Relaxed crystal structures

MnFeSi2 (P21), relaxed in r2SCAN:
{"group": "P2_1", "cell": {"a": 4.487, "b": 4.501, "c": 4.5, "beta": 90.55}, "sites": [["Mn", "2a", 0.1371, 0, 0.1098], ["Fe", "2a", 0.3593, 0.7224, 0.613], ["Si", "2a", 0.1583, 0.2074, 0.5942], ["Si", "2a", 0.3468, 0.5145, 0.1007]]}

Zr3Mn4Si4 (Immm), relaxed in r2SCAN:
{"group": "Immm", "cell": {"a": 3.867, "b": 6.764, "c": 13.125}, "sites": [["Zr", "2a", 0, 0, 0], ["Zr", "4j", 0.5, 0, 0.3764], ["Mn", "8l", 0, 0.306, 0.326], ["Si", "4h", 0, 0.1874, 0.5], ["Si", "4i", 0, 0, 0.2185]]}

Mn2RuSi (F-43m), relaxed in r2SCAN:
{"group": "F-43m", "cell": {"a": 5.799}, "sites": [["Mn", "4a", 0, 0, 0], ["Mn", "4c", 0.25, 0.25, 0.25], ["Ru", "4b", 0.5, 0.5, 0.5], ["Si", "4d", 0.75, 0.75, 0.75]]}

Mn3CoSi4 (R3), relaxed in r2SCAN:
{"group": "R3", "cell": {"a": 6.397, "c": 7.789}, "sites": [["Mn", "9b", 0.0203, 0.7655, 0], ["Co", "3a", 0, 0, 0.5199], ["Si", "3a", 0, 0, 0.2305], ["Si", "9b", 0.1074, 0.3973, 0.4304]]}

Mn5Ga2Si (I4/mmm), relaxed in r2SCAN:
{"group": "I4/mmm", "cell": {"a": 3.747, "c": 14.642}, "sites": [["Mn", "2a", 0, 0, 0], ["Mn", "8g", 0, 0.5, 0.1215], ["Ga", "4e", 0, 0, 0.2486], ["Si", "2b", 0, 0, 0.5]]}
